Relaxed crystal structures

ScMg3TiSb4 (P63/mmc), relaxed in r2SCAN+rVV10:
{"group": "P6_3/mmc", "cell": {"a": 8.991, "c": 6.099}, "sites": [["Sc", "2c", "1/3", "2/3", 0.25], ["Mg", "6g", 0.5, 0, 0], ["Ti", "2a", 0, 0, 0], ["Sb", "2d", "1/3", "2/3", 0.75], ["Sb", "6h", 0.1523, 0.3046, 0.25]]}

ScMg3TiSb4 (R3m), relaxed in r2SCAN+rVV10:
{"group": "R3m", "cell": {"a": 4.365, "c": 40.696}, "sites": [["Sb", "3a", 0, 0, 0], ["Mg", "3a", 0, 0, 0.711], ["Sb", "3a", 0, 0, 0.4153], ["Sc", "3a", 0, 0, 0.1201], ["Sb", "3a", 0, 0, 0.8274], ["Ti", "3a", 0, 0, 0.5291], ["Sb", "3a", 0, 0, 0.2337], ["Mg", "3a", 0, 0, 0.9289], ["Mg", "3a", 0, 0, 0.3085]]}

ScMg3TiSb4 (P3m1), relaxed in r2SCAN+rVV10:
{"group": "P3m1", "cell": {"a": 4.358, "c": 94.377}, "sites": [["Sb", "1b", "1/3", "2/3", 0], ["Sb", "1b", "1/3", "2/3", 0.0781], ["Sb", "1b", "1/3", "2/3", 0.1563], ["Sb", "1b", "1/3", "2/3", 0.2344], ["Sb", "1b", "1/3", "2/3", 0.3126], ["Sb", "1b", "1/3", "2/3", 0.3908], ["Sb", "1b", "1/3", "2/3", 0.469], ["Sb", "1b", "1/3", "2/3", 0.5472], ["Mg", "1a", 0, 0, 0.0116], ["Mg", "1a", 0, 0, 0.0898], ["Mg", "1a", 0, 0, 0.1679], ["Mg", "1a", 0, 0, 0.2461], ["Mg", "1a", 0, 0, 0.3242], ["Mg", "1a", 0, 0, 0.4024], ["Mg", "1a", 0, 0, 0.4805], ["Mg", "1b", "1/3", "2/3", 0.0315], ["Mg", "1b", "1/3", "2/3", 0.1096], ["Mg", "1b", "1/3", "2/3", 0.1877], ["Mg", "1b", "1/3", "2/3", 0.2659], ["Mg", "1b", "1/3", "2/3", 0.344], ["Mg", "1b", "1/3", "2/3", 0.4222], ["Mg", "1b", "1/3", "2/3", 0.5004], ["Sb", "1a", 0, 0, 0.0428], ["Sb", "1a", 0, 0, 0.121], ["Sb", "1a", 0, 0, 0.1991], ["Sb", "1a", 0, 0, 0.2773], ["Sb", "1a", 0, 0, 0.3555], ["Sb", "1a", 0, 0, 0.4337], ["Sb", "1a", 0, 0, 0.5119], ["Mg", "1c", "2/3", "1/3", 0.0608], ["Mg", "1c", "2/3", "1/3", 0.1389], ["Mg", "1c", "2/3", "1/3", 0.217], ["Mg", "1c", "2/3", "1/3", 0.2951], ["Mg", "1c", "2/3", "1/3", 0.3733], ["Mg", "1c", "2/3", "1/3", 0.4514], ["Mg", "1c", "2/3", "1/3", 0.529], ["Ti", "1c", "2/3", "1/3", 0.5617], ["Ti", "1c", "2/3", "1/3", 0.5922], ["Ti", "1c", "2/3", "1/3", 0.623], ["Ti", "1c", "2/3", "1/3", 0.6536], ["Ti", "1c", "2/3", "1/3", 0.6841], ["Ti", "1c", "2/3", "1/3", 0.7151], ["Ti", "1c", "2/3", "1/3", 0.7453], ["Sb", "1a", 0, 0, 0.5773], ["Sb", "1b", "1/3", "2/3", 0.6077], ["Sb", "1a", 0, 0, 0.6383], ["Sb", "1b", "1/3", "2/3", 0.6689], ["Sb", "1a", 0, 0, 0.6995], ["Sb", "1b", "1/3", "2/3", 0.7301], ["Sb", "1a", 0, 0, 0.7606], ["Sc", "1c", "2/3", "1/3", 0.7788], ["Sb", "1b", "1/3", "2/3", 0.795], ["Sc", "1a", 0, 0, 0.8124], ["Sb", "1c", "2/3", "1/3", 0.8292], ["Sc", "1b", "1/3", "2/3", 0.8465], ["Sb", "1a", 0, 0, 0.8634], ["Sc", "1c", "2/3", "1/3", 0.8805], ["Sb", "1b", "1/3", "2/3", 0.8974], ["Sc", "1a", 0, 0, 0.9144], ["Sb", "1c", "2/3", "1/3", 0.9315], ["Sc", "1b", "1/3", "2/3", 0.9482], ["Sb", "1a", 0, 0, 0.9656], ["Sc", "1c", "2/3", "1/3", 0.9815]]}

ScMg3TiSb4 (P3), relaxed in r2SCAN+rVV10:
{"group": "P3", "cell": {"a": 8.226, "c": 31.439}, "sites": [["Sb", "1a", 0, 0, 0], ["Sb", "3d", 0.5003, 0.0003, -0.0006], ["Ti", "1c", "2/3", "1/3", 0.0469], ["Ti", "3d", 0.1668, 0.3358, 0.0465], ["Ti", "1c", "2/3", "1/3", 0.9523], ["Ti", "3d", 0.1665, 0.3318, 0.9524], ["Sb", "1b", "1/3", "2/3", 0.096], ["Sb", "3d", 0.3345, 0.1699, 0.0954], ["Sb", "1b", "1/3", "2/3", 0.9041], ["Sb", "3d", 0.3359, 0.1662, 0.9033], ["Sc", "1c", "2/3", "1/3", 0.1536], ["Sc", "3d", 0.1553, 0.3257, 0.1502], ["Sc", "1c", "2/3", "1/3", 0.8436], ["Sc", "3d", 0.1731, 0.3337, 0.8475], ["Sb", "1a", 0, 0, 0.2112], ["Sb", "3d", 0.5039, -0.0202, 0.2037], ["Sb", "1a", 0, 0, 0.7956], ["Sb", "3d", 0.4825, -0.0142, 0.7936], ["Mg", "3d", 0.3624, 0.165, 0.2457], ["Mg", "1b", "1/3", "2/3", 0.2618], ["Mg", "1a", 0, 0, 0.3033], ["Sb", "3d", 0.3264, -0.0084, 0.3287], ["Mg", "3d", 0.3438, 0.3365, 0.3592], ["Mg", "3d", 0.3267, 0.0005, 0.4243], ["Sb", "3d", 0.3386, 0.3394, 0.4497], ["Mg", "1a", 0, 0, 0.5066], ["Mg", "1b", "1/3", "2/3", 0.5037], ["Mg", "1c", "2/3", "1/3", 0.5046], ["Sb", "3d", 0.3346, 0.0023, 0.5526], ["Mg", "3d", 0.3309, 0.3338, 0.5827], ["Mg", "3d", 0.3345, 0.011, 0.6471], ["Sb", "3d", 0.331, 0.3457, 0.673], ["Mg", "3d", 0.3336, 0.1783, 0.751], ["Mg", "1b", "1/3", "2/3", 0.7322]]}

ScMg3TiSb4 (Pmn21), relaxed in r2SCAN+rVV10:
{"group": "Pmn2_1", "cell": {"a": 4.34, "b": 6.422, "c": 16.118}, "sites": [["Ti", "2a", 0, 0.2423, 0], ["Sb", "2a", 0, 0.0274, 0.1831], ["Sb", "2a", 0, 0.4645, 0.8208], ["Sb", "2a", 0, -0.03, 0.4263], ["Sb", "2a", 0, 0.5309, 0.5772], ["Mg", "2a", 0, 0.0962, 0.5908], ["Mg", "2a", 0, 0.4042, 0.4128], ["Sc", "2a", 0, 0.5075, 0.1966], ["Mg", "2a", 0, 0.9515, 0.8042]]}

ScMg3TiSb4 (Cmc21), relaxed in r2SCAN+rVV10:
{"group": "Cmc2_1", "cell": {"a": 8.693, "b": 15.313, "c": 6.429}, "sites": [["Ti", "4a", 0, -0.0003, 0], ["Sc", "4a", 0, 0.4959, 0.0011], ["Mg", "8b", 0.2445, 0.2542, 0.0014], ["Mg", "4a", 0, 0.3288, 0.2758], ["Sb", "4a", 0, 0.3352, 0.7428], ["Sb", "4a", 0, 0.1511, 0.2495], ["Sb", "8b", 0.2336, 0.9248, 0.2519]]}

ScMg3TiSb4 (C2/c), no spin, relaxed in r2SCAN+rVV10:
{"group": "C2/c", "cell": {"a": 8.825, "b": 15.115, "c": 6.388, "beta": 90.12}, "sites": [["Sc", "4c", 0.25, 0.25, 0], ["Mg", "4a", 0, 0, 0], ["Mg", "4d", 0.25, 0.25, 0.5], ["Mg", "4e", 0, 0.1645, 0.25], ["Ti", "4b", 0, 0.5, 0], ["Sb", "4e", 0, 0.3455, 0.25], ["Sb", "4e", 0, 0.832, 0.25], ["Sb", "8f", 0.228, 0.4224, 0.749]]}

ScMg3TiSb4 (P3), relaxed in r2SCAN+rVV10:
{"group": "P3", "cell": {"a": 8.275, "c": 31.927}, "sites": [["Sb", "1a", 0, 0, 0], ["Sb", "3d", 0.5003, 0, -0.0001], ["Ti", "1c", "2/3", "1/3", 0.0461], ["Ti", "3d", 0.166, 0.3332, 0.0459], ["Ti", "1c", "2/3", "1/3", 0.9539], ["Ti", "3d", 0.1653, 0.3324, 0.9539], ["Sb", "1b", "1/3", "2/3", 0.0938], ["Sb", "3d", 0.3343, 0.1685, 0.094], ["Sb", "1b", "1/3", "2/3", 0.9065], ["Sb", "3d", 0.3358, 0.17, 0.9059], ["Sc", "1c", "2/3", "1/3", 0.15], ["Sc", "3d", 0.1613, 0.3328, 0.1485], ["Sc", "1c", "2/3", "1/3", 0.8478], ["Sc", "3d", 0.159, 0.3331, 0.8513], ["Sb", "1a", 0, 0, 0.2012], ["Sb", "3d", 0.5069, -0.0051, 0.2011], ["Sb", "1a", 0, 0, 0.7998], ["Sb", "3d", 0.5066, -0.0134, 0.7985], ["Mg", "3d", 0.3338, 0.1566, 0.2441], ["Mg", "1b", "1/3", "2/3", 0.2493], ["Mg", "1a", 0, 0, 0.3399], ["Sb", "3d", 0.3314, -0.0067, 0.3225], ["Mg", "1b", "1/3", "2/3", 0.3489], ["Mg", "1c", "2/3", "1/3", 0.3442], ["Mg", "3d", 0.3265, 0.0048, 0.4096], ["Sb", "1a", 0, 0, 0.4459], ["Sb", "1b", "1/3", "2/3", 0.4401], ["Sb", "1c", "2/3", "1/3", 0.4397], ["Mg", "3d", 0.3529, 0.351, 0.4772], ["Mg", "1a", 0, 0, 0.537], ["Sb", "3d", 0.3271, 0.3266, 0.5635], ["Mg", "3d", 0.3418, -0.001, 0.5894], ["Mg", "3d", 0.3303, 0.3205, 0.6567], ["Sb", "3d", 0.334, -0.0131, 0.679], ["Mg", "3d", 0.3348, 0.1513, 0.7571], ["Mg", "1b", "1/3", "2/3", 0.7402]]}

ScMg3TiSb4 (Pm), relaxed in r2SCAN+rVV10:
{"group": "Pm", "cell": {"a": 7.642, "b": 4.342, "c": 13.528, "beta": 90.16}, "sites": [["Sb", "1a", 0.99, 0, 0.004], ["Sb", "1b", 0.501, 0.5, 0.0008], ["Ti", "1a", 0.6533, 0, 0.1282], ["Mg", "1b", 0.164, 0.5, 0.1218], ["Sb", "1a", 0.3455, 0, 0.2335], ["Sb", "1b", 0.8128, 0.5, 0.233], ["Ti", "1a", 0.6582, 0, 0.3412], ["Mg", "1b", 0.1603, 0.5, 0.3452], ["Sb", "1a", 0.9852, 0, 0.4612], ["Sb", "1b", 0.4981, 0.5, 0.4599], ["Sc", "1a", 0.661, 0, 0.5774], ["Sc", "1b", 0.1592, 0.5, 0.5775], ["Sb", "1a", 0.3268, 0, 0.7047], ["Sb", "1b", 0.8291, 0.5, 0.7032], ["Mg", "1a", -0.0042, 0, 0.7861], ["Mg", "1b", 0.4988, 0.5, 0.7852], ["Mg", "1a", 0.3237, 0, 0.929], ["Mg", "1b", 0.8288, 0.5, 0.9226]]}

ScMg3TiSb4 (C2), relaxed in r2SCAN+rVV10:
{"group": "C2", "cell": {"a": 8.266, "b": 14.37, "c": 32.014, "beta": 90.23}, "sites": [["Sc", "4c", 0.0004, 0, 0.1479], ["Sc", "4c", 0.0005, 0.4937, 0.1478], ["Sc", "4c", 0.2384, 0.7474, 0.8514], ["Sc", "4c", 0.2467, 0.747, 0.1496], ["Mg", "4c", 0.0011, 0.6716, 0.7576], ["Mg", "4c", 0.0017, 0.1556, 0.7577], ["Mg", "4c", 0.0037, 0.4069, 0.4072], ["Mg", "4c", 0.0155, 0.0661, 0.5909], ["Mg", "4c", 0.0153, 0.7422, 0.589], ["Mg", "4c", 0.1556, 0.2319, 0.3416], ["Mg", "4c", 0.1573, 0.5768, 0.3415], ["Mg", "4c", 0.1682, 0.9035, 0.3449], ["Mg", "4c", 0.1799, 0.2467, 0.528], ["Mg", "4c", 0.1808, 0.5637, 0.5289], ["Mg", "4c", 0.2236, 0.4155, 0.7554], ["Mg", "4c", 0.2435, 0.4149, 0.2494], ["Ti", "4c", 0.0003, 0.4962, 0.0458], ["Ti", "4c", 0.0006, 0.9979, 0.0458], ["Ti", "4c", 0.2485, 0.2469, 0.9541], ["Ti", "4c", 0.2496, 0.7468, 0.9541], ["Sb", "2a", 0, 0.3303, 0], ["Sb", "2a", 0, 0.8307, 0], ["Sb", "4c", 0.0015, 0.1649, 0.0941], ["Sb", "4c", 0.0025, 0.6628, 0.0934], ["Sb", "4c", 0.0048, 0.4056, 0.3188], ["Sb", "4c", 0.0045, 0.8411, 0.2029], ["Sb", "4c", 0.0089, 0.3243, 0.1986], ["Sb", "4c", 0.0098, 0.0648, 0.6784], ["Sb", "4c", 0.0109, 0.7417, 0.6756], ["Sb", "4c", 0.15, 0.2326, 0.4396], ["Sb", "4c", 0.1539, 0.5777, 0.4411], ["Sb", "4c", 0.1698, 0.9049, 0.4365], ["Sb", "4c", 0.2425, 0.5774, 0.2008], ["Sb", "4c", 0.2437, 0.5797, 0.7999], ["Sb", "4c", 0.2476, 0.9133, 0.9065], ["Sb", "4c", 0.2493, 0.9129, 0.0936], ["Sb", "4c", 0.2497, 0.5805, 0]]}

ScMg3TiSb4 (P21/m), relaxed in r2SCAN+rVV10:
{"group": "P2_1/m", "cell": {"a": 6.816, "b": 4.249, "c": 30.284, "beta": 91.12}, "sites": [["Sc", "2e", 0.002, 0.25, 0.0551], ["Sc", "2e", 0.9812, 0.25, 0.8295], ["Mg", "2e", 0.0252, 0.25, 0.2712], ["Mg", "2e", 0.1153, 0.25, 0.3861], ["Mg", "2e", 0.1808, 0.25, 0.6631], ["Mg", "2e", 0.4959, 0.25, 0.2879], ["Mg", "2e", 0.5428, 0.25, 0.5753], ["Mg", "2e", 0.8498, 0.25, 0.4745], ["Ti", "2e", 0.4844, 0.25, 0.8348], ["Ti", "2e", 0.5037, 0.25, 0.0588], ["Sb", "2e", 0.2536, 0.25, 0.7542], ["Sb", "2e", 0.2689, 0.25, 0.9796], ["Sb", "2e", 0.2668, 0.25, 0.4729], ["Sb", "2e", 0.2913, 0.25, 0.2027], ["Sb", "2e", 0.6967, 0.25, 0.3869], ["Sb", "2e", 0.7351, 0.25, 0.9089], ["Sb", "2e", 0.7561, 0.25, 0.1333], ["Sb", "2e", 0.7617, 0.25, 0.6687]]}
